Relaxed structures from a DFT study of these cases:
- atomic F on the Al/Ni-terminated NiAl(110) surface; 1.4 F atoms/nm²
- subsurface interstitial F under the Al/Ni-terminated NiAl(110) surface; 1.4 F atoms/nm²
- inward diffusion of F at the Al/Ni-terminated NiAl(110) surface; 1.4 F atoms/nm²
- outward diffusion of F at the Al/Ni-terminated NiAl(110) surface; 1.4 F atoms/nm²
- the transition state for diffusion of F into the Al/Ni-terminated NiAl(110) surface; 1.4 F atoms/nm²

They can include metastable forms, forms that only their symmetry keeps from distorting, and reference structures, such as a clean host or a free molecule. Many lattices were held, and may come from another functional. Learned potentials proposed many of the starting structures, and made any amorphous part.

A slab (36 Al, 1 F and 36 Ni atoms), relaxed in rev-vdW-DF2 with the first 24 atoms held:
73
Lattice="8.6358 0 0 -2.8786 8.1419 0 0 0 23.7" pbc="T T F"
Ni 0 0 5.5
Al 6.237 0.678 5.5
Ni 3.838 1.357 5.5
Al 1.439 2.035 5.5
Ni -0.96 2.714 5.5
Al 5.277 3.392 5.5
Ni 2.879 4.071 5.5
Al 0.48 4.75 5.5
Ni -1.919 5.428 5.5
Al 4.318 6.106 5.5
Ni 1.919 6.785 5.5
Al -0.48 7.463 5.5
Al 4.318 0 7.535
Ni 1.919 0.678 7.535
Al -0.48 1.357 7.535
Ni 5.757 2.035 7.535
Al 3.358 2.714 7.535
Ni 0.959 3.392 7.535
Al -1.439 4.071 7.535
Ni 4.798 4.75 7.535
Al 2.399 5.428 7.535
Ni 0 6.106 7.535
Al -2.399 6.785 7.535
Ni 3.838 7.463 7.535
Ni 0.001 0.008 9.577
Al 6.238 0.676 9.568
Ni 3.838 1.357 9.553
Al 1.439 2.038 9.567
Ni 7.676 2.706 9.578
Al 5.283 3.391 9.566
Ni 2.886 4.072 9.554
Al 0.479 4.743 9.567
Ni -1.919 5.428 9.572
Al 4.319 6.113 9.567
Ni 1.913 6.784 9.554
Al -0.485 7.465 9.566
Ni 1.914 0.69 11.605
Al -0.48 1.357 11.63
Ni 5.762 2.024 11.605
Al 3.362 2.718 11.585
Ni 0.965 3.384 11.614
Al -1.434 4.055 11.611
Ni 4.808 4.756 11.589
Al 2.399 5.428 11.582
Ni -0.01 6.1 11.59
Al -2.403 6.801 11.611
Ni 3.833 7.472 11.614
Al 1.435 8.138 11.584
Ni 3.838 1.357 13.582
Al 5.275 3.398 13.613
Ni 2.88 4.078 13.595
Al 0.476 4.756 13.617
Ni -1.919 5.429 13.597
Al 4.323 6.1 13.617
Ni 1.918 6.778 13.595
Al -0.477 7.458 13.613
Ni 8.626 0.023 13.698
Al 6.23 0.678 13.655
Al 1.445 2.036 13.655
Ni -0.95 2.69 13.702
Ni 1.947 0.638 15.533
Ni 5.725 2.077 15.533
Ni 0.953 3.438 15.534
Ni 4.788 4.74 15.549
Ni 0.01 6.114 15.548
Ni 3.844 7.419 15.534
Al 4.333 0.004 15.747
Al 3.34 2.709 15.748
Al -1.451 4.103 15.753
Al 2.399 5.428 15.761
Al -2.388 6.755 15.753
Al -0.48 1.356 16.005
F 8.14 1.389 17.706

A slab (36 Al, 1 F and 36 Ni atoms), relaxed in rev-vdW-DF2 with the first 24 atoms held:
73
Lattice="8.6358 0 0 -2.8786 8.1419 0 0 0 23.7" pbc="T T F"
Ni 0 0 5.5
Al 6.237 0.678 5.5
Ni 3.838 1.357 5.5
Al 1.439 2.035 5.5
Ni -0.96 2.714 5.5
Al 5.277 3.392 5.5
Ni 2.879 4.071 5.5
Al 0.48 4.75 5.5
Ni -1.919 5.428 5.5
Al 4.318 6.106 5.5
Ni 1.919 6.785 5.5
Al -0.48 7.463 5.5
Al 4.318 0 7.535
Ni 1.919 0.678 7.535
Al -0.48 1.357 7.535
Ni 5.757 2.035 7.535
Al 3.358 2.714 7.535
Ni 0.959 3.392 7.535
Al -1.439 4.071 7.535
Ni 4.798 4.75 7.535
Al 2.399 5.428 7.535
Ni 0 6.106 7.535
Al -2.399 6.785 7.535
Ni 3.838 7.463 7.535
Ni 8.634 0 9.554
Al 6.234 0.679 9.569
Ni 3.838 1.357 9.573
Al 1.442 2.035 9.569
Ni -0.958 2.714 9.554
Al 5.275 3.391 9.57
Ni 2.878 4.066 9.576
Al 0.483 4.752 9.567
Ni -1.919 5.428 9.556
Al 4.315 6.104 9.567
Ni 1.92 6.79 9.576
Al -0.477 7.465 9.569
Al 4.315 0.013 11.624
Ni 1.92 0.677 11.607
Al -0.479 1.357 11.586
Ni 5.757 2.037 11.607
Al 3.362 2.702 11.624
Ni 0.968 3.396 11.606
Al -1.436 4.074 11.585
Ni 4.793 4.747 11.607
Al 2.399 5.428 11.607
Ni 0.006 6.11 11.607
Al 6.234 6.782 11.585
Ni 3.83 7.461 11.606
Al 6.237 0.676 13.633
Al 1.44 2.039 13.632
Ni -0.943 2.727 13.588
Al 5.276 3.399 13.627
Ni 2.879 4.076 13.635
Al 0.483 4.753 13.642
Ni -1.918 5.428 13.601
Al 4.316 6.104 13.642
Ni 1.92 6.781 13.635
Al -0.478 7.458 13.627
Ni 5.741 8.13 13.588
Ni 3.839 1.357 13.741
Ni 1.829 0.635 15.5
Ni 5.849 2.082 15.5
Ni 0.982 3.39 15.567
Ni 4.79 4.727 15.568
Ni 0.01 6.13 15.568
Ni 3.817 7.467 15.567
Al -0.479 1.358 15.745
Al -1.416 4.097 15.753
Al 2.399 5.429 15.789
Al 6.215 6.762 15.752
Al 4.316 0.023 15.878
Al 3.362 2.692 15.877
F 3.84 1.355 17.198

A slab (36 Al, 1 F and 36 Ni atoms), relaxed in rev-vdW-DF2 with the first 24 atoms held:
73
Lattice="8.6358 0 0 -2.8786 8.1419 0 0 0 23.7" pbc="T T F"
Ni 0 0 5.5
Al 6.237 0.678 5.5
Ni 3.838 1.357 5.5
Al 1.439 2.035 5.5
Ni -0.96 2.714 5.5
Al 5.277 3.392 5.5
Ni 2.879 4.071 5.5
Al 0.48 4.75 5.5
Ni -1.919 5.428 5.5
Al 4.318 6.106 5.5
Ni 1.919 6.785 5.5
Al -0.48 7.463 5.5
Al 4.318 0 7.535
Ni 1.919 0.678 7.535
Al -0.48 1.357 7.535
Ni 5.757 2.035 7.535
Al 3.358 2.714 7.535
Ni 0.959 3.392 7.535
Al -1.439 4.071 7.535
Ni 4.798 4.75 7.535
Al 2.399 5.428 7.535
Ni 0 6.106 7.535
Al -2.399 6.785 7.535
Ni 3.838 7.463 7.535
Ni 0 0 9.572
Al 6.238 0.684 9.566
Ni 3.831 1.355 9.554
Al 1.434 2.037 9.566
Ni -0.959 2.722 9.577
Al 5.278 3.39 9.567
Ni 2.878 4.071 9.553
Al 0.479 4.752 9.568
Ni 6.716 5.42 9.577
Al 4.323 6.105 9.565
Ni 1.926 6.786 9.555
Al -0.481 7.457 9.567
Al 4.318 0 11.583
Ni 1.91 0.672 11.59
Al -0.485 1.373 11.61
Ni 5.752 2.043 11.612
Al 3.353 2.71 11.584
Ni 0.954 3.404 11.605
Al -1.44 4.071 11.629
Ni 4.802 4.739 11.604
Al 2.403 5.431 11.585
Ni 0.005 6.098 11.614
Al 6.242 6.769 11.612
Ni 3.848 7.47 11.59
Ni -0.001 0.001 13.597
Al 6.241 0.673 13.618
Ni 3.837 1.351 13.596
Al 1.442 2.03 13.614
Ni 2.878 4.07 13.582
Al 4.316 6.111 13.614
Ni 1.921 6.792 13.596
Al -0.484 7.469 13.617
Ni 7.667 2.737 13.695
Al 5.27 3.392 13.651
Al 0.486 4.75 13.656
Ni -1.908 5.403 13.702
Ni 1.929 0.686 15.549
Ni 5.762 1.998 15.535
Ni 0.988 3.352 15.533
Ni 4.77 4.785 15.533
Ni -0.006 6.152 15.535
Ni 3.827 7.452 15.546
Al 3.373 2.718 15.75
Al 2.384 5.423 15.747
Al 4.319 0.001 15.76
Al 8.165 1.327 15.752
Al 6.224 6.815 15.752
Al 7.195 4.068 16.011
F -1.435 4.132 17.713

A slab (36 Al, 1 F and 36 Ni atoms), relaxed in rev-vdW-DF2 with the first 24 atoms held:
73
Lattice="8.6358 0 0 -2.8786 8.1419 0 0 0 23.7" pbc="T T F"
Ni 0 0 5.5
Al 6.237 0.678 5.5
Ni 3.838 1.357 5.5
Al 1.439 2.035 5.5
Ni -0.96 2.714 5.5
Al 5.277 3.392 5.5
Ni 2.879 4.071 5.5
Al 0.48 4.75 5.5
Ni -1.919 5.428 5.5
Al 4.318 6.106 5.5
Ni 1.919 6.785 5.5
Al -0.48 7.463 5.5
Al 4.318 0 7.535
Ni 1.919 0.678 7.535
Al -0.48 1.357 7.535
Ni 5.757 2.035 7.535
Al 3.358 2.714 7.535
Ni 0.959 3.392 7.535
Al -1.439 4.071 7.535
Ni 4.798 4.75 7.535
Al 2.399 5.428 7.535
Ni 0 6.106 7.535
Al -2.399 6.785 7.535
Ni 3.838 7.463 7.535
Al -0.481 7.462 9.547
Al 6.235 0.671 9.569
Ni 3.849 1.355 9.58
Al 1.437 2.028 9.555
Ni 7.665 2.71 9.556
Al 5.268 3.396 9.571
Ni 2.865 4.071 9.556
Al 0.469 4.753 9.555
Ni 6.699 5.43 9.582
Al 4.313 6.105 9.578
Ni 1.918 6.786 9.568
Ni 5.754 8.132 9.568
Ni 0.916 3.379 11.546
Ni 1.927 0.645 11.569
Al 8.149 1.342 11.588
Ni 5.73 2.021 11.594
Al 3.347 2.71 11.597
Al 7.184 4.074 11.603
Ni 4.808 4.76 11.62
Al 2.388 5.431 11.596
Ni 0.001 6.137 11.57
Al -2.399 6.786 11.636
Ni 3.835 7.464 11.626
Al 1.442 8.14 11.635
Ni 7.614 2.665 13.549
Ni 3.145 4.17 13.52
Al 1.449 1.908 13.583
Al 0.388 4.852 13.594
Ni -0.003 0.029 13.682
Al 6.223 0.671 13.662
Ni 3.834 1.394 13.677
Al 5.334 3.383 13.691
Ni -1.915 5.429 13.696
Al 4.357 6.162 13.695
Ni 1.933 6.754 13.672
Al -0.461 7.471 13.679
F 1.41 3.556 14.435
Ni 1.973 0.694 15.616
Ni 5.839 2.032 15.618
Ni 4.794 4.759 15.63
Ni 0.044 6.127 15.625
Ni 3.882 7.517 15.623
Al 4.354 0.019 15.8
Al -2.36 6.803 15.826
Al -0.403 1.407 15.863
Al -1.398 4.089 15.864
Al 3.44 2.694 15.97
Al 2.439 5.506 15.982
Ni 0.922 3.435 16.55

A slab (36 Al, 1 F and 36 Ni atoms), relaxed in rev-vdW-DF2 with the first 24 atoms held:
73
Lattice="8.6358 0 0 -2.8786 8.1419 0 0 0 23.7" pbc="T T F"
Ni 0 0 5.5
Al 6.237 0.678 5.5
Ni 3.838 1.357 5.5
Al 1.439 2.035 5.5
Ni -0.96 2.714 5.5
Al 5.277 3.392 5.5
Ni 2.879 4.071 5.5
Al 0.48 4.75 5.5
Ni -1.919 5.428 5.5
Al 4.318 6.106 5.5
Ni 1.919 6.785 5.5
Al -0.48 7.463 5.5
Al 4.318 0 7.535
Ni 1.919 0.678 7.535
Al -0.48 1.357 7.535
Ni 5.757 2.035 7.535
Al 3.358 2.714 7.535
Ni 0.959 3.392 7.535
Al -1.439 4.071 7.535
Ni 4.798 4.75 7.535
Al 2.399 5.428 7.535
Ni 0 6.106 7.535
Al -2.399 6.785 7.535
Ni 3.838 7.463 7.535
Al 1.433 2.078 9.522
Al 0.504 4.708 9.512
Ni 0.023 0.016 9.584
Al 6.239 0.678 9.59
Ni 3.842 1.376 9.574
Ni 7.665 2.704 9.585
Al 5.299 3.395 9.589
Ni 2.926 4.072 9.551
Ni -1.906 5.438 9.602
Al 4.303 6.107 9.557
Ni 1.932 6.786 9.579
Al -0.466 7.469 9.569
Ni 1.935 0.96 11.483
Ni 0.254 5.895 11.458
Al 5.972 6.752 11.53
Al 4.28 0.01 11.626
Ni 5.762 2.035 11.644
Al 3.385 2.758 11.636
Ni 0.968 3.4 11.627
Al 2.497 5.407 11.635
Al 8.141 1.367 11.668
Al -1.43 4.061 11.668
Ni 4.842 4.695 11.682
Ni 3.766 7.531 11.69
F -1.158 7.107 12.438
Al 6.099 0.669 13.735
Ni 3.734 1.327 13.672
Al 1.36 2.023 13.696
Ni 7.581 2.686 13.718
Al 5.177 3.32 13.735
Ni 2.814 4.055 13.702
Al 0.421 4.713 13.695
Al 4.279 6.097 13.731
Ni 1.851 6.753 13.663
Ni 8.413 0.103 13.836
Ni 6.602 5.2 13.88
Al -0.458 7.493 14.057
Ni 1.741 0.762 15.735
Ni 5.623 1.985 15.688
Ni 0.859 3.361 15.657
Ni 4.683 4.704 15.679
Ni -0.083 5.941 15.713
Ni 3.711 7.438 15.677
Al 6.127 6.754 15.832
Al 8.005 1.358 15.93
Al 3.252 2.69 15.871
Al 7.081 3.978 15.944
Al 2.311 5.396 15.853
Al 1.34 8.108 15.949

A slab (36 Al, 1 F and 36 Ni atoms), relaxed in rev-vdW-DF2 with the first 24 atoms held:
73
Lattice="8.6358 0 0 -2.8786 8.1419 0 0 0 23.7" pbc="T T F"
Ni 0 0 5.5
Al 6.237 0.678 5.5
Ni 3.838 1.357 5.5
Al 1.439 2.035 5.5
Ni -0.96 2.714 5.5
Al 5.277 3.392 5.5
Ni 2.879 4.071 5.5
Al 0.48 4.75 5.5
Ni -1.919 5.428 5.5
Al 4.318 6.106 5.5
Ni 1.919 6.785 5.5
Al -0.48 7.463 5.5
Al 4.318 0 7.535
Ni 1.919 0.678 7.535
Al -0.48 1.357 7.535
Ni 5.757 2.035 7.535
Al 3.358 2.714 7.535
Ni 0.959 3.392 7.535
Al -1.439 4.071 7.535
Ni 4.798 4.75 7.535
Al 2.399 5.428 7.535
Ni 0 6.106 7.535
Al -2.399 6.785 7.535
Ni 3.838 7.463 7.535
Ni 3.82 1.389 9.503
Ni 2.897 4.039 9.503
Ni 1.919 6.785 9.47
Ni 0.019 0.015 9.572
Al 6.243 0.68 9.586
Al 1.435 2.039 9.612
Ni -0.959 2.714 9.577
Al 5.282 3.388 9.612
Al 0.474 4.748 9.586
Ni 6.698 5.413 9.572
Al 4.319 6.119 9.592
Al -0.48 7.451 9.592
Al 4.255 0.186 11.496
Al 2.463 5.242 11.496
Al 3.359 2.714 11.642
Ni -0.212 5.996 11.601
Al -2.398 6.785 11.649
Ni 4.051 7.574 11.601
Ni 1.929 0.661 11.696
Al -0.44 1.404 11.657
Ni 5.778 2.004 11.709
Ni 0.94 3.423 11.709
Al 7.158 4.023 11.657
Ni 4.789 4.767 11.696
F 1.92 6.785 12.295
Ni -0.001 0.009 13.696
Ni 3.843 1.347 13.669
Al 1.452 2.04 13.729
Ni -0.958 2.714 13.735
Al 5.267 3.388 13.729
Ni 2.876 4.081 13.669
Ni -1.915 5.419 13.696
Al 6.247 0.672 13.774
Al 0.472 4.756 13.774
Al 4.328 6.121 13.765
Al -0.488 7.448 13.765
Ni 1.921 6.784 14.328
Ni 1.899 0.685 15.673
Ni 5.768 2.057 15.68
Ni 0.953 3.372 15.68
Ni 4.821 4.743 15.673
Al 3.36 2.714 15.842
Ni -0.017 6.102 15.762
Ni 3.86 7.468 15.761
Al 8.154 1.352 15.877
Al -1.434 4.076 15.878
Al -2.397 6.785 15.878
Al 4.278 0.111 16.063
Al 2.443 5.316 16.064

A slab (36 Al, 1 F and 36 Ni atoms), relaxed in rev-vdW-DF2 with the first 24 atoms held:
73
Lattice="8.6358 0 0 -2.8786 8.1419 0 0 0 23.7" pbc="T T F"
Ni 0 0 5.5
Al 6.237 0.678 5.5
Ni 3.838 1.357 5.5
Al 1.439 2.035 5.5
Ni -0.96 2.714 5.5
Al 5.277 3.392 5.5
Ni 2.879 4.071 5.5
Al 0.48 4.75 5.5
Ni -1.919 5.428 5.5
Al 4.318 6.106 5.5
Ni 1.919 6.785 5.5
Al -0.48 7.463 5.5
Al 4.318 0 7.535
Ni 1.919 0.678 7.535
Al -0.48 1.357 7.535
Ni 5.757 2.035 7.535
Al 3.358 2.714 7.535
Ni 0.959 3.392 7.535
Al -1.439 4.071 7.535
Ni 4.798 4.75 7.535
Al 2.399 5.428 7.535
Ni 0 6.106 7.535
Al -2.399 6.785 7.535
Ni 3.838 7.463 7.535
Al 6.263 0.598 9.51
Al 5.25 3.473 9.51
Ni 3.838 1.363 9.559
Al 1.438 2.036 9.585
Ni 7.675 2.708 9.559
Ni 2.853 4.087 9.578
Al 0.47 4.74 9.579
Ni -1.911 5.46 9.577
Al 4.317 6.106 9.623
Ni 1.909 6.751 9.576
Al -0.471 7.473 9.579
Ni -2.855 8.126 9.579
Ni 5.758 2.036 11.194
Al 4.314 -0.001 11.618
Ni 1.923 0.678 11.636
Al -0.477 1.359 11.631
Al 3.353 2.713 11.627
Ni 0.95 3.394 11.638
Al -1.438 4.07 11.621
Al 2.407 5.428 11.641
Ni 0 6.104 11.607
Al 6.23 6.785 11.64
Ni 4.802 4.746 11.726
Ni 3.833 7.467 11.726
F 5.744 2.031 13.213
Ni -1.901 5.409 13.649
Ni 1.909 6.81 13.649
Ni 0.003 0.01 13.666
Al 1.439 2.037 13.701
Ni 2.884 4.06 13.666
Al 0.518 4.786 13.69
Al -0.511 7.427 13.687
Ni 3.65 1.263 13.757
Ni -0.774 2.81 13.763
Al 4.32 6.107 13.793
Al 6.318 0.477 13.973
Al 5.211 3.599 13.975
Ni 0.004 6.109 15.632
Ni 1.906 0.667 15.661
Ni 0.981 3.405 15.663
Al -0.449 1.365 15.888
Ni 5.765 2.039 15.919
Al 3.337 2.706 15.886
Al -1.418 4.095 15.887
Ni 4.765 4.824 15.869
Al 2.364 5.427 15.871
Al -2.359 6.788 15.872
Ni 3.876 7.391 15.868
Al 1.427 8.123 15.885

A slab (36 Al, 1 F and 36 Ni atoms), relaxed in rev-vdW-DF2 with the first 24 atoms held:
73
Lattice="8.6358 0 0 -2.8786 8.1419 0 0 0 23.7" pbc="T T F"
Ni 0 0 5.5
Al 6.237 0.678 5.5
Ni 3.838 1.357 5.5
Al 1.439 2.035 5.5
Ni -0.96 2.714 5.5
Al 5.277 3.392 5.5
Ni 2.879 4.071 5.5
Al 0.48 4.75 5.5
Ni -1.919 5.428 5.5
Al 4.318 6.106 5.5
Ni 1.919 6.785 5.5
Al -0.48 7.463 5.5
Al 4.318 0 7.535
Ni 1.919 0.678 7.535
Al -0.48 1.357 7.535
Ni 5.757 2.035 7.535
Al 3.358 2.714 7.535
Ni 0.959 3.392 7.535
Al -1.439 4.071 7.535
Ni 4.798 4.75 7.535
Al 2.399 5.428 7.535
Ni 0 6.106 7.535
Al -2.399 6.785 7.535
Ni 3.838 7.463 7.535
Ni 3.86 1.417 9.533
Al 5.286 3.428 9.547
Al 4.339 6.063 9.513
Ni 0.016 0 9.571
Al 6.246 0.686 9.592
Al 1.439 2.025 9.595
Ni -0.951 2.73 9.574
Ni 2.869 4.049 9.576
Al 0.499 4.748 9.586
Ni -1.877 5.43 9.55
Ni 1.933 6.776 9.611
Al -0.49 7.468 9.556
Ni 4.082 7.293 11.436
Al 4.122 0.076 11.455
Ni 5.754 2.235 11.544
Al 8.102 1.346 11.633
Ni 0.945 3.368 11.635
Al -1.422 4.114 11.617
Ni 4.806 4.764 11.623
Ni 0.056 6.113 11.643
Al -2.31 6.758 11.634
Ni 1.86 0.705 11.699
Al 3.341 2.73 11.657
Al 2.404 5.389 11.654
F 2.534 8.056 12.708
Ni 7.61 2.741 13.636
Al 1.32 2.025 13.724
Al 5.222 3.387 13.698
Ni 2.812 4.052 13.713
Al 0.402 4.68 13.711
Ni 6.687 5.406 13.695
Al 4.312 6.048 13.707
Al -0.477 7.45 13.722
Ni 5.72 8.085 13.674
Ni 3.64 1.51 13.796
Al 6.344 0.802 13.974
Ni 1.842 6.464 13.974
Ni 1.835 0.654 15.655
Ni 5.625 2.095 15.735
Ni 0.861 3.346 15.682
Ni 4.742 4.713 15.677
Ni -0.073 6.058 15.676
Ni 3.792 7.353 15.674
Al 1.365 8.126 15.823
Al 8.1 1.325 15.947
Al 3.247 2.71 15.919
Al 7.131 4.046 15.873
Al 6.189 6.752 15.854
Al 2.34 5.327 15.999

A slab (36 Al, 1 F and 36 Ni atoms), relaxed in rev-vdW-DF2 with the first 24 atoms held:
73
Lattice="8.6358 0 0 -2.8786 8.1419 0 0 0 23.7" pbc="T T F"
Ni 0 0 5.5
Al 6.237 0.678 5.5
Ni 3.838 1.357 5.5
Al 1.439 2.035 5.5
Ni -0.96 2.714 5.5
Al 5.277 3.392 5.5
Ni 2.879 4.071 5.5
Al 0.48 4.75 5.5
Ni -1.919 5.428 5.5
Al 4.318 6.106 5.5
Ni 1.919 6.785 5.5
Al -0.48 7.463 5.5
Al 4.318 0 7.535
Ni 1.919 0.678 7.535
Al -0.48 1.357 7.535
Ni 5.757 2.035 7.535
Al 3.358 2.714 7.535
Ni 0.959 3.392 7.535
Al -1.439 4.071 7.535
Ni 4.798 4.75 7.535
Al 2.399 5.428 7.535
Ni 0 6.106 7.535
Al -2.399 6.785 7.535
Ni 3.838 7.463 7.535
Ni -0.96 2.715 9.515
Ni 6.708 5.427 9.538
Ni 5.756 8.138 9.539
Al 6.228 0.674 9.561
Ni 3.825 1.349 9.584
Al 1.443 2.033 9.584
Al 5.266 3.387 9.559
Ni 2.875 4.071 9.581
Al 0.483 4.755 9.583
Al 4.31 6.107 9.57
Ni 1.91 6.783 9.588
Al -0.484 7.46 9.59
Al 8.135 1.403 11.526
Al 7.211 4.025 11.527
Ni 5.722 2.028 11.587
Al 3.347 2.71 11.62
Ni 0.976 3.401 11.639
Ni 4.8 4.737 11.595
Al 2.398 5.43 11.621
Al 6.23 6.783 11.58
Ni 3.833 7.469 11.608
Al 1.446 8.14 11.619
Ni 1.915 0.656 11.678
Ni -0.02 6.117 11.67
Ni 8.461 0.215 13.464
Ni 6.744 5.173 13.464
Ni -0.925 2.724 13.636
Al 4.356 6.103 13.631
Al 6.191 0.702 13.66
Ni 3.847 1.414 13.685
Al 1.467 2.045 13.712
Al 5.282 3.37 13.654
Ni 2.904 4.081 13.651
Al 0.52 4.76 13.713
Ni 1.993 6.748 13.689
Al -0.265 7.519 13.695
F -1.823 7.024 14.533
Ni 5.838 2.067 15.611
Ni 4.916 4.812 15.603
Ni 3.944 7.476 15.6
Ni 1.053 3.415 15.652
Al 4.428 0.03 15.835
Ni 2.088 0.873 15.801
Al -0.405 1.385 15.813
Al 3.486 2.811 15.833
Al -1.349 4.101 15.807
Al 2.554 5.436 15.833
Ni 0.248 6.063 15.796
Al -2.363 6.798 16.355

A slab (36 Al, 1 F and 36 Ni atoms), relaxed in rev-vdW-DF2 with the first 24 atoms held:
73
Lattice="8.6358 0 0 -2.8786 8.1419 0 0 0 23.7" pbc="T T F"
Ni 0 0 5.5
Al 6.237 0.678 5.5
Ni 3.838 1.357 5.5
Al 1.439 2.035 5.5
Ni -0.96 2.714 5.5
Al 5.277 3.392 5.5
Ni 2.879 4.071 5.5
Al 0.48 4.75 5.5
Ni -1.919 5.428 5.5
Al 4.318 6.106 5.5
Ni 1.919 6.785 5.5
Al -0.48 7.463 5.5
Al 4.318 0 7.535
Ni 1.919 0.678 7.535
Al -0.48 1.357 7.535
Ni 5.757 2.035 7.535
Al 3.358 2.714 7.535
Ni 0.959 3.392 7.535
Al -1.439 4.071 7.535
Ni 4.798 4.75 7.535
Al 2.399 5.428 7.535
Ni 0 6.106 7.535
Al -2.399 6.785 7.535
Ni 3.838 7.463 7.535
Al 5.287 3.417 9.548
Al 4.337 6.093 9.549
Al 6.256 0.686 9.552
Ni 3.841 1.425 9.558
Al 1.448 2.035 9.597
Ni -0.938 2.731 9.563
Ni 2.882 4.07 9.597
Al 0.494 4.753 9.59
Ni -1.892 5.438 9.554
Ni 1.959 6.735 9.551
Al -0.476 7.468 9.563
Ni -2.855 8.141 9.561
Al 1.423 8.133 11.397
Ni 5.817 2.121 11.513
Ni 3.933 7.437 11.514
Al 8.152 1.352 11.607
Ni 0.947 3.393 11.634
Al -1.438 4.101 11.604
Ni 4.799 4.747 11.589
Al -2.381 6.764 11.603
Ni 1.93 0.644 11.67
Al 3.346 2.706 11.663
Al 2.393 5.429 11.663
Ni 0.005 6.141 11.652
F 4.738 0.173 13.179
Ni 7.548 2.748 13.643
Ni 5.717 8.047 13.629
Al 1.235 2.016 13.708
Al 5.186 3.381 13.666
Ni 2.766 4.035 13.708
Al 0.341 4.671 13.708
Ni 6.612 5.391 13.666
Al 4.255 6.069 13.66
Al -0.572 7.41 13.736
Al 6.391 0.713 13.754
Ni 3.499 1.644 13.931
Ni 1.861 6.376 13.933
Ni 5.619 1.997 15.64
Ni 4.679 4.723 15.637
Ni 3.706 7.394 15.647
Ni 1.786 0.646 15.656
Ni 0.795 3.337 15.694
Ni -0.111 6.053 15.669
Al 7.056 4.039 15.845
Al 6.124 6.745 15.841
Al 8.038 1.301 15.89
Al 1.3 8.1 15.934
Al 3.208 2.728 16.01
Al 2.286 5.322 16.011
